Relaxed crystal structures

Sr2Bi (I4/mmm), relaxed in r2SCAN+rVV10:
{"group": "I4/mmm", "cell": {"a": 5.083, "c": 17.988}, "sites": [["Sr", "4c", 0, 0.5, 0], ["Sr", "4e", 0, 0, 0.3229], ["Bi", "4e", 0, 0, 0.1354]]}

SrCaBi (I4/mmm), relaxed in r2SCAN+rVV10:
{"group": "I4/mmm", "cell": {"a": 4.936, "c": 17.52}, "sites": [["Ca", "4c", 0, 0.5, 0], ["Sr", "4e", 0, 0, 0.3265], ["Bi", "4e", 0, 0, 0.1316]]}

Ba2Pb (I4/mmm), relaxed in r2SCAN+rVV10:
{"group": "I4/mmm", "cell": {"a": 5.34, "c": 18.846}, "sites": [["Ba", "4c", 0, 0.5, 0], ["Ba", "4e", 0, 0, 0.3162], ["Pb", "4e", 0, 0, 0.1302]]}

LaMgPb (I4/mmm), relaxed in r2SCAN+rVV10:
{"group": "I4/mmm", "cell": {"a": 4.61, "c": 16.61}, "sites": [["Mg", "4c", 0, 0.5, 0], ["La", "4e", 0, 0, 0.3364], ["Pb", "4e", 0, 0, 0.132]]}

LaBiSe (I4/mmm), relaxed in r2SCAN+rVV10:
{"group": "I4/mmm", "cell": {"a": 4.348, "c": 18.643}, "sites": [["La", "4e", 0, 0, 0.1523], ["Bi", "4c", 0, 0.5, 0], ["Se", "4e", 0, 0, 0.3146]]}
